Relaxed structures from a DFT study of these cases:
- tricarbonyl(2,3-dimethylbutadiene)ruthenium adsorbed on a full inhibitor layer of butanethiol (bound by BuSH → C4H9S* + ½ H2; 6.1 per nm²) on bare Cu(111)
- the reaction Ru(dmbd)(CO)3 → Ru(dmbd)(CO)2* + CO* (Ru(dmbd)(CO)3 = tricarbonyl(2,3-dimethylbutadiene)ruthenium) at a full inhibitor layer of butanethiol (bound by BuSH → C4H9S* + ½ H2; 6.1 per nm²) on bare Cu(111)
- the reaction [C4H9S]* + Ru(dmbd)(CO)3 → [C4H9S]Ru(dmbd)(CO)2* + CO (Ru(dmbd)(CO)3 = tricarbonyl(2,3-dimethylbutadiene)ruthenium) at a full inhibitor layer of butanethiol (bound by BuSH → C4H9S* + ½ H2; 6.1 per nm²) on bare Cu(111)
- tricarbonyl(2,3-dimethylbutadiene)ruthenium adsorbed on a full inhibitor layer of butanethiol (bound by BuSH → C4H9S* + ½ H2; 6.1 per nm²), less one molecule per cell, on bare Cu(111)
- the reaction Ru(dmbd)(CO)3 → Ru(dmbd)(CO)2* + CO* (Ru(dmbd)(CO)3 = tricarbonyl(2,3-dimethylbutadiene)ruthenium) at a full inhibitor layer of butanethiol (bound by BuSH → C4H9S* + ½ H2; 6.1 per nm²), less one molecule per cell, on bare Cu(111)
- the reaction [C4H9S]* + Ru(dmbd)(CO)3 → [C4H9S]Ru(dmbd)(CO)2* + CO (Ru(dmbd)(CO)3 = tricarbonyl(2,3-dimethylbutadiene)ruthenium) at a full inhibitor layer of butanethiol (bound by BuSH → C4H9S* + ½ H2; 6.1 per nm²), less one molecule per cell, on bare Cu(111)

They can include metastable forms and reference structures, such as a clean host or a free molecule. Learned potentials proposed many of the starting structures, and made any amorphous part.

A slab (C32Cu108H72S8), relaxed in r2SCAN+rVV10 with the first 54 atoms held:
220
Lattice="13.0813 0 0 -6.5407 11.3288 0 0 0 27.5" pbc="T T F"
Cu 2.907 0 6
Cu 7.267 0 6
Cu 11.628 0 6
Cu 0.727 1.259 6
Cu 5.087 1.259 6
Cu 9.448 1.259 6
Cu -1.454 2.518 6
Cu 2.907 2.518 6
Cu 7.267 2.518 6
Cu 0.727 3.776 6
Cu 5.087 3.776 6
Cu 9.448 3.776 6
Cu -1.454 5.035 6
Cu 2.907 5.035 6
Cu 7.267 5.035 6
Cu -3.634 6.294 6
Cu 0.727 6.294 6
Cu 5.087 6.294 6
Cu -1.454 7.553 6
Cu 2.907 7.553 6
Cu 7.267 7.553 6
Cu -3.634 8.811 6
Cu 0.727 8.811 6
Cu 5.087 8.811 6
Cu -5.814 10.07 6
Cu -1.453 10.07 6
Cu 2.907 10.07 6
Cu 1.454 0 8.055
Cu 5.814 0 8.055
Cu 10.174 0 8.055
Cu -0.727 1.259 8.055
Cu 3.634 1.259 8.055
Cu 7.994 1.259 8.055
Cu 1.454 2.518 8.055
Cu 5.814 2.518 8.055
Cu 10.174 2.518 8.055
Cu -0.727 3.776 8.055
Cu 3.634 3.776 8.055
Cu 7.994 3.776 8.055
Cu -2.907 5.035 8.055
Cu 1.454 5.035 8.055
Cu 5.814 5.035 8.055
Cu -0.727 6.294 8.055
Cu 3.634 6.294 8.055
Cu 7.994 6.294 8.055
Cu -2.907 7.553 8.055
Cu 1.454 7.553 8.055
Cu 5.814 7.553 8.055
Cu -5.087 8.811 8.055
Cu -0.727 8.811 8.055
Cu 3.634 8.811 8.055
Cu -2.907 10.07 8.055
Cu 1.454 10.07 8.055
Cu 5.814 10.07 8.055
Cu 2.171 1.246 10.139
Cu 6.53 1.244 10.132
Cu 10.885 1.244 10.14
Cu -0.01 2.501 10.074
Cu 4.358 2.522 10.113
Cu 8.719 2.524 10.107
Cu 2.184 3.747 10.093
Cu 6.524 3.745 10.103
Cu 10.89 3.745 10.101
Cu -0.03 5.024 10.075
Cu 4.355 5.024 10.1
Cu 8.718 5.024 10.107
Cu -2.194 6.302 10.098
Cu 2.183 6.3 10.092
Cu 6.522 6.302 10.103
Cu -0.01 7.545 10.076
Cu 4.358 7.523 10.116
Cu 8.72 7.523 10.109
Cu -2.195 8.804 10.139
Cu 2.171 8.803 10.139
Cu 6.529 8.805 10.133
Cu -4.36 10.063 10.093
Cu 0.002 10.063 10.102
Cu 4.363 10.065 10.095
Cu -2.176 11.313 10.094
Cu 2.182 11.315 10.095
Cu 6.543 11.313 10.102
Cu 5.089 1.275 12.144
Cu 0.723 3.8 12.085
Cu -1.44 5.026 12.095
Cu 2.86 5.026 12.098
Cu 7.275 5.025 12.066
Cu 0.724 6.25 12.085
Cu -1.437 7.484 12.15
Cu 5.086 8.775 12.145
Cu -5.807 10.118 12.141
Cu -1.446 10.114 12.147
Cu 2.911 10.118 12.136
Cu -3.628 11.262 12.133
Cu 0.735 11.26 12.139
Cu 5.093 11.264 12.149
Cu 0.729 1.287 12.153
Cu 9.449 1.272 12.152
Cu -1.436 2.565 12.152
Cu 2.876 2.598 12.185
Cu 7.27 2.583 12.156
Cu 5.09 3.774 12.197
Cu 9.473 3.763 12.197
Cu -3.609 6.29 12.199
Cu 5.089 6.273 12.203
Cu 2.874 7.452 12.185
Cu 7.267 7.467 12.155
Cu -3.632 8.783 12.151
Cu 0.727 8.765 12.156
S 3.558 1.233 13.885
S 12.293 1.241 13.915
S 7.897 1.256 13.898
S -0.803 8.798 13.917
S 3.551 8.812 13.885
S 7.899 8.787 13.896
S 4.975 5.018 14.097
S 9.907 5.026 14.074
H -0.981 4.152 14.634
H -1.001 5.927 14.659
H 7.126 4.135 14.785
H 7.12 5.905 14.795
C -1.549 5.029 14.962
C 6.545 5.016 15.07
H 5.381 0.465 15.249
H 9.763 0.527 15.235
H -3.325 9.511 15.244
H 5.386 9.555 15.248
H 1.037 0.427 15.259
H 0.927 2.19 15.316
H 5.231 2.233 15.273
H 9.559 2.289 15.284
H -3.52 7.747 15.279
H 0.905 7.812 15.303
H 5.21 7.789 15.272
H 1.034 9.574 15.265
C 0.347 1.265 15.379
C 4.677 1.294 15.355
C 9.034 1.332 15.356
C -4.05 8.701 15.357
C 0.335 8.742 15.377
C 4.67 8.736 15.354
C -1.747 5.004 16.465
H 7.701 0.248 16.643
H 3.288 0.284 16.641
C 3.877 1.21 16.64
C 8.24 1.203 16.642
C 6.245 5.006 16.558
C -4.846 8.814 16.642
C 3.872 8.832 16.64
H 3.304 9.77 16.646
H 12.043 0.24 16.653
C -0.459 1.171 16.661
H 3.156 2.034 16.677
H 7.473 1.985 16.678
H 11.888 1.984 16.694
H -2.329 4.119 16.749
H -1.204 8.021 16.691
H 3.133 8.025 16.677
H 7.473 8.027 16.673
C -0.468 8.832 16.661
H -5.393 9.765 16.65
H -1.046 9.764 16.657
H 5.637 4.127 16.804
H -2.339 5.874 16.778
H 5.63 5.877 16.815
H 0.176 4.129 16.857
H 0.174 5.877 16.877
H 8.131 4.138 17.123
H 8.123 5.882 17.14
C -0.403 4.999 17.188
C 7.518 5.005 17.398
H 5.509 0.445 17.817
H 1.192 0.451 17.843
H 9.911 0.531 17.822
H -3.186 9.495 17.831
H 1.182 9.548 17.844
H 5.516 9.562 17.824
C 0.415 1.221 17.911
C 4.767 1.248 17.879
C 9.126 1.294 17.88
H 0.947 2.178 17.943
H 5.34 2.182 17.883
H 9.647 2.259 17.882
H -3.426 7.763 17.871
H 0.94 7.821 17.937
H 5.324 7.827 17.871
C -3.96 8.722 17.881
C 0.407 8.777 17.909
C 4.763 8.768 17.878
C -0.553 4.982 18.702
C 7.226 4.99 18.891
H -1.108 4.099 19.028
H -1.101 5.86 19.049
H 12.206 0.055 19.211
H 3.416 0.19 19.209
H 7.837 0.163 19.212
C -0.383 1.031 19.194
C 3.979 1.127 19.176
C 8.344 1.131 19.177
H 6.645 4.105 19.168
H 0.416 4.972 19.205
H 6.638 5.864 19.184
C -4.745 8.859 19.178
C 3.977 8.885 19.176
C -0.391 8.959 19.194
H -5.265 9.819 19.225
H 3.422 9.827 19.218
H -0.885 9.934 19.216
H 11.917 1.789 19.287
H 3.26 1.944 19.275
H 7.579 1.905 19.272
H 3.252 8.073 19.27
H 7.583 8.073 19.264
H -1.17 8.198 19.283
H 8.142 4.988 19.486
H 4.637 1.151 20.047
H 8.998 1.198 20.049
H -4.09 8.791 20.05
H 4.636 8.849 20.047
H 0.256 1.099 20.076
H 0.249 8.889 20.075

A slab (C41Cu108H82O3RuS8), relaxed in r2SCAN+rVV10 with the first 54 atoms held:
243
Lattice="13.0813 0 0 -6.5407 11.3288 0 0 0 32.5" pbc="T T F"
Cu 2.907 0 6
Cu 7.267 0 6
Cu 11.628 0 6
Cu 0.727 1.259 6
Cu 5.087 1.259 6
Cu 9.448 1.259 6
Cu -1.454 2.518 6
Cu 2.907 2.518 6
Cu 7.267 2.518 6
Cu 0.727 3.776 6
Cu 5.087 3.776 6
Cu 9.448 3.776 6
Cu -1.454 5.035 6
Cu 2.907 5.035 6
Cu 7.267 5.035 6
Cu -3.634 6.294 6
Cu 0.727 6.294 6
Cu 5.087 6.294 6
Cu -1.454 7.553 6
Cu 2.907 7.553 6
Cu 7.267 7.553 6
Cu -3.634 8.811 6
Cu 0.727 8.811 6
Cu 5.087 8.811 6
Cu -5.814 10.07 6
Cu -1.453 10.07 6
Cu 2.907 10.07 6
Cu 1.454 0 8.056
Cu 5.814 0 8.056
Cu 10.174 0 8.056
Cu -0.727 1.259 8.056
Cu 3.634 1.259 8.056
Cu 7.994 1.259 8.056
Cu 1.454 2.518 8.056
Cu 5.814 2.518 8.056
Cu 10.174 2.518 8.056
Cu -0.727 3.776 8.056
Cu 3.634 3.776 8.056
Cu 7.994 3.776 8.056
Cu -2.907 5.035 8.056
Cu 1.454 5.035 8.056
Cu 5.814 5.035 8.056
Cu -0.727 6.294 8.056
Cu 3.634 6.294 8.056
Cu 7.994 6.294 8.056
Cu -2.907 7.553 8.056
Cu 1.454 7.553 8.056
Cu 5.814 7.553 8.056
Cu -5.087 8.811 8.056
Cu -0.727 8.811 8.056
Cu 3.634 8.811 8.056
Cu -2.907 10.07 8.056
Cu 1.454 10.07 8.056
Cu 5.814 10.07 8.056
Cu 2.153 1.24 10.099
Cu 6.534 1.227 10.115
Cu 10.9 1.257 10.133
Cu -0.01 2.532 10.086
Cu 4.38 2.503 10.104
Cu 8.714 2.507 10.078
Cu 6.534 3.748 10.091
Cu 2.182 3.755 10.051
Cu 10.888 3.773 10.12
Cu -0.01 5.038 10.123
Cu 4.348 5.019 10.111
Cu 8.71 5.03 10.103
Cu -2.194 6.3 10.113
Cu 2.178 6.292 10.115
Cu 6.528 6.297 10.101
Cu -0.008 7.515 10.114
Cu 4.369 7.527 10.11
Cu 8.724 7.53 10.109
Cu -2.198 8.809 10.135
Cu 2.179 8.796 10.117
Cu 6.536 8.808 10.132
Cu 0.003 10.049 10.125
Cu -4.365 10.074 10.101
Cu 4.365 10.069 10.101
Cu -2.19 11.302 10.094
Cu 2.178 11.31 10.094
Cu 6.536 11.313 10.099
Cu 2.857 0.052 12.149
Cu 5.095 1.231 12.142
Cu 0.722 1.311 12.137
Cu 9.474 1.259 12.122
Cu 2.906 2.505 12.074
Cu 7.238 2.518 12.123
Cu 9.363 3.718 12.122
Cu 0.761 3.777 12.141
Cu 2.901 4.977 12.133
Cu 7.24 4.999 12.088
Cu 7.264 7.464 12.145
Cu 0.756 8.768 12.143
Cu 5.107 8.791 12.147
Cu 2.924 10.096 12.122
Cu -1.448 2.601 12.164
Cu 5.08 3.702 12.19
Cu -1.378 5.08 12.152
Cu 5.107 6.26 12.191
Cu 9.428 6.283 12.19
Cu 2.939 7.459 12.16
Cu -1.522 7.591 12.163
Cu -3.674 8.823 12.158
Cu -5.816 10.142 12.151
Cu -1.436 10.054 12.179
Cu 0.75 11.245 12.178
Cu 5.094 11.291 12.164
Cu 0.78 6.269 12.267
C 1.573 4.83 13.606
S -2.844 4.926 13.847
S 4.296 0.056 13.93
S -0.717 1.242 13.92
S 8.067 1.191 13.911
S 3.61 8.745 13.897
S 7.827 8.797 13.904
S -0.163 7.779 13.973
S 5.092 4.96 14.051
H 7.259 4.12 14.786
O 1.571 4.794 14.776
H 1.151 0.255 15.088
C 6.572 4.893 15.144
H 7.077 5.862 15.076
H 5.432 7.7 15.073
H 3.162 11.223 15.104
H 4.474 2.073 15.238
H -3.293 8.198 15.188
H 1.24 9.292 15.199
H -0.452 9.841 15.19
C 9.225 0.855 15.315
C 0.502 1.104 15.318
H 5.949 1.094 15.31
H 9.991 1.632 15.279
H 1.1 2.018 15.318
C 0.201 8.979 15.338
C 4.859 1.064 15.383
C 4.66 8.41 15.375
C -4.13 8.876 15.367
H -3.733 9.892 15.381
C -2.81 5.579 15.568
H -2.031 6.346 15.572
H 5.145 9.36 15.618
H 9.299 6.045 15.744
H 3.478 6.869 16.284
H -1.538 4.066 16.39
H 12.173 0.029 16.52
H 9.832 3.678 16.465
H 7.719 7.563 16.541
C 3.831 7.879 16.529
H 7.684 0.096 16.59
C 8.478 0.847 16.631
C -0.262 0.911 16.616
H 5.645 3.602 16.573
C -2.526 4.493 16.587
C 6.093 4.598 16.555
C -4.893 8.549 16.635
C 4.384 0.441 16.685
H 0.586 7.367 16.673
H -1.062 7.948 16.729
C -0.017 8.275 16.664
H 2.937 8.498 16.662
H -1.967 10.691 16.662
H 3.3 0.563 16.767
H -0.933 1.764 16.764
H 7.98 1.814 16.776
H 5.29 5.297 16.818
H 7.364 9.262 16.757
O 3.084 3.127 16.929
H 7.983 3.95 17.326
O 0.259 5.275 17.547
H 7.699 5.668 17.457
C 7.218 4.692 17.569
H 5.592 7.361 17.668
H -3.187 7.852 17.739
H 3.301 10.896 17.697
H -5.181 11.282 17.663
C 9.401 0.566 17.813
C 0.631 0.751 17.843
H 10.24 1.265 17.779
C 4.638 7.873 17.823
H -0.238 10.068 17.832
H 6.122 0.778 17.912
C 5.061 1.033 17.922
H 5.021 2.121 17.882
C 3.05 3.746 17.899
C -3.998 8.576 17.87
C 0.31 9.125 17.886
H 1.372 9.392 17.874
H -3.522 9.558 17.947
H 1.211 1.666 17.995
C -2.587 5.033 18.015
H -1.855 5.835 18.128
H 4.891 8.906 18.093
H 9.519 5.485 18.2
C 1.11 5.167 18.314
H 3.797 6.145 18.72
H -1.367 3.466 18.868
H 9.981 3.17 18.991
C 10.748 3.945 19.046
C 6.771 4.517 19.011
C 3.898 7.229 18.989
H 5.804 10.832 18.976
C -0.169 0.43 19.1
H 7.863 7.283 19.121
H 2.917 7.68 19.142
C 4.429 0.554 19.222
C 8.703 0.676 19.163
H 6.277 3.554 19.162
H -1.094 8.168 19.236
C -4.759 8.275 19.155
C -0.032 8.428 19.199
H 3.377 0.849 19.275
H 12.192 1.22 19.325
H 8.242 1.661 19.284
H 6.052 5.29 19.29
H 0.534 7.5 19.32
H 7.523 9.004 19.314
H -2.069 10.793 19.308
H 1.37 11.261 19.269
Ru 2.541 4.736 19.418
H 7.618 4.575 19.701
H 4.466 7.281 19.917
H 0.481 0.311 19.97
H 9.408 0.536 19.986
H -4.1 8.306 20.026
H 4.942 0.974 20.091
H -2.337 4.339 20.065
H 0.184 9.067 20.059
H 0.371 3.191 20.224
C 1.38 3.41 20.556
H 1.938 2.514 20.818
H 3.846 3.083 21.113
C 3.921 4.164 21.088
H 4.932 4.544 21.171
H -0.489 5.264 21.161
C 1.537 4.614 21.359
C 2.881 4.976 21.632
C 0.354 5.4 21.838
H 0.557 6.467 21.917
H 2.617 7.111 21.942
H 4.262 6.512 22.214
C 3.205 6.272 22.319
H 0.04 5.047 22.827
H 2.992 6.181 23.388

A slab (C41Cu108H82O3RuS8), relaxed in r2SCAN+rVV10 with the first 54 atoms held:
243
Lattice="13.0813 0 0 -6.5407 11.3288 0 0 0 32.5" pbc="T T F"
Cu 2.907 0 6
Cu 7.267 0 6
Cu 11.628 0 6
Cu 0.727 1.259 6
Cu 5.087 1.259 6
Cu 9.448 1.259 6
Cu -1.454 2.518 6
Cu 2.907 2.518 6
Cu 7.267 2.518 6
Cu 0.727 3.776 6
Cu 5.087 3.776 6
Cu 9.448 3.776 6
Cu -1.454 5.035 6
Cu 2.907 5.035 6
Cu 7.267 5.035 6
Cu -3.634 6.294 6
Cu 0.727 6.294 6
Cu 5.087 6.294 6
Cu -1.454 7.553 6
Cu 2.907 7.553 6
Cu 7.267 7.553 6
Cu -3.634 8.811 6
Cu 0.727 8.811 6
Cu 5.087 8.811 6
Cu -5.814 10.07 6
Cu -1.453 10.07 6
Cu 2.907 10.07 6
Cu 1.454 0 8.056
Cu 5.814 0 8.056
Cu 10.174 0 8.056
Cu -0.727 1.259 8.056
Cu 3.634 1.259 8.056
Cu 7.994 1.259 8.056
Cu 1.454 2.518 8.056
Cu 5.814 2.518 8.056
Cu 10.174 2.518 8.056
Cu -0.727 3.776 8.056
Cu 3.634 3.776 8.056
Cu 7.994 3.776 8.056
Cu -2.907 5.035 8.056
Cu 1.454 5.035 8.056
Cu 5.814 5.035 8.056
Cu -0.727 6.294 8.056
Cu 3.634 6.294 8.056
Cu 7.994 6.294 8.056
Cu -2.907 7.553 8.056
Cu 1.454 7.553 8.056
Cu 5.814 7.553 8.056
Cu -5.087 8.811 8.056
Cu -0.727 8.811 8.056
Cu 3.634 8.811 8.056
Cu -2.907 10.07 8.056
Cu 1.454 10.07 8.056
Cu 5.814 10.07 8.056
Cu 6.53 1.247 10.142
Cu 10.863 1.222 10.071
Cu 0.015 2.507 10.051
Cu 4.351 2.507 10.098
Cu 8.732 2.536 10.117
Cu 2.172 3.75 10.097
Cu -2.196 3.805 10.063
Cu 6.538 3.755 10.1
Cu -0.044 5.017 10.116
Cu 4.348 5.032 10.095
Cu 8.692 5.017 10.108
Cu -2.171 6.281 10.089
Cu 2.174 6.296 10.092
Cu 6.526 6.289 10.116
Cu -0.014 7.523 10.096
Cu 4.362 7.526 10.119
Cu 8.721 7.536 10.083
Cu 2.172 8.8 10.141
Cu 6.536 8.812 10.124
Cu -4.346 10.068 10.109
Cu 0.007 10.065 10.108
Cu 4.361 10.062 10.086
Cu -6.531 11.325 10.121
Cu -2.175 11.303 10.119
Cu 2.171 11.313 10.107
Cu 2.176 1.24 10.165
Cu -2.172 8.778 10.16
Cu 11.594 2.499 11.912
Cu 11.624 0.013 12.126
Cu 0.698 3.78 12.112
Cu 5.089 3.786 12.112
Cu 2.875 5.002 12.115
Cu 0.756 6.212 12.096
Cu 9.448 6.281 12.064
Cu 7.271 7.504 12.115
Cu 0.718 8.741 12.143
Cu -3.604 8.78 12.142
Cu 5.102 8.813 12.131
Cu 2.921 10.119 12.143
Cu 0.721 1.309 12.211
Cu 5.103 1.291 12.173
Cu 9.461 1.289 12.16
Cu 2.904 2.594 12.18
Cu 7.289 2.567 12.15
Cu 9.531 3.804 12.202
Cu 7.297 4.995 12.172
Cu 5.045 6.256 12.208
Cu -1.433 7.327 12.198
Cu 2.884 7.439 12.182
Cu -5.821 10.146 12.155
Cu -1.438 10.095 12.162
Cu -3.62 11.293 12.196
Cu 0.736 11.268 12.178
S -2.439 5.27 13.738
S 7.991 1.211 13.946
S -0.783 8.716 13.902
S 3.59 8.79 13.871
S -5.081 8.892 13.878
S 3.664 1.212 13.973
Cu -1.107 3.577 13.966
S 6.227 5.626 14.042
S -0.433 1.523 14.216
H 4.662 4.039 15.051
H 8.853 6.145 15.053
H 1.076 7.798 15.14
H 5.49 8.007 15.128
H 3.066 11.231 15.162
H 5.643 1.43 15.335
H 6.359 3.557 15.261
C 5.663 4.4 15.305
C -3.251 5.728 15.315
H -3.152 8.524 15.263
C 0.379 8.614 15.34
C 4.734 8.772 15.32
H 0.946 9.549 15.338
H 5.224 9.751 15.332
H -3.698 10.195 15.336
H -1.484 11.095 15.297
C 4.75 0.81 15.423
C 9.132 0.866 15.368
H 9.907 1.636 15.355
C -4.032 9.156 15.377
H 1.151 0.355 15.544
C 0.596 1.278 15.725
H -2.627 6.526 15.727
H 1.315 2.096 15.79
H 8.89 3.92 15.997
H 10.619 3.99 16.313
C 9.698 4.592 16.311
H 3.496 7.514 16.542
H 7.811 7.848 16.54
H 7.566 0.102 16.626
H -0.883 7.442 16.625
C -0.386 8.42 16.636
C 3.962 8.506 16.595
C -4.81 8.839 16.638
C 8.358 0.858 16.673
C 4.029 1.046 16.736
C 5.715 5.103 16.655
H 6.644 5.686 16.698
H 4.901 5.833 16.715
H -1.184 9.167 16.702
H 3.136 9.219 16.681
H 7.44 9.545 16.744
H 12.081 0.346 16.803
H 3.113 0.449 16.777
H 7.845 1.821 16.793
H 3.706 2.093 16.79
C -0.293 1.171 16.948
H -0.909 2.077 17.027
H 6.42 3.384 17.715
C 9.447 5.134 17.715
H 8.594 5.822 17.688
H 3.25 10.99 17.741
H 1.279 7.748 17.825
H 5.648 7.845 17.756
H -3.135 8.127 17.78
C 4.859 8.602 17.824
H 1.058 9.475 17.821
H 5.376 9.568 17.808
C 9.254 0.605 17.881
C 4.904 0.713 17.941
H 5.819 1.309 17.899
H 10.027 1.378 17.915
H 4.71 3.661 17.91
C 5.674 4.172 17.858
C 0.511 8.528 17.864
C -3.931 8.872 17.885
H -3.424 9.842 17.949
H -1.313 10.998 17.871
H 2.335 4.151 17.951
H -2.774 5.744 18.013
H 1.155 0.099 18.12
C 0.484 0.956 18.243
H 1.136 1.819 18.431
H 1.652 5.719 18.369
H 8.3 3.478 18.492
H -0.786 3.707 18.549
C 9.197 4.043 18.742
C 2.302 4.923 18.73
H -0.324 5.398 18.712
H 10.025 3.335 18.776
H 3.308 5.319 18.837
H 6.924 5.397 19.134
H 7.875 7.641 19.137
C 4.104 8.45 19.133
C 8.498 0.571 19.203
C 5.952 4.903 19.166
H 3.564 7.5 19.169
C -0.258 8.444 19.175
C -4.708 8.614 19.169
H 1.213 11.099 19.217
C 4.203 0.95 19.271
C -0.605 4.508 19.274
H -0.821 7.51 19.251
H 3.361 9.241 19.265
H -0.979 9.261 19.264
H 7.597 9.369 19.321
H 5.483 11.168 19.286
H 3.314 0.321 19.373
C 12.654 0.719 19.44
H 7.967 1.509 19.383
H 3.876 1.989 19.363
H 5.212 5.683 19.361
H 11.99 1.57 19.611
H 9.064 4.451 19.746
H -1.544 4.704 19.788
H 9.177 0.408 20.043
H 5.956 4.22 20.018
C 1.826 4.312 20.013
H 0.414 8.495 20.035
H 4.775 8.48 19.993
H -4.053 8.624 20.042
H 4.863 0.734 20.114
C 0.443 4.082 20.25
H 0.147 0.563 20.355
H 3.754 4.252 20.963
C 2.724 3.933 21.07
C 0.095 3.479 21.506
H 2.61 2.971 21.556
H -0.962 3.438 21.747
H 0.663 2.634 21.875
Ru 1.229 5.319 21.912
C 2.317 6.892 21.871
O 2.942 7.851 21.934
C -0.364 6.358 22.093
O -1.35 6.936 22.182
C 1.541 4.89 23.748
O 1.723 4.569 24.83
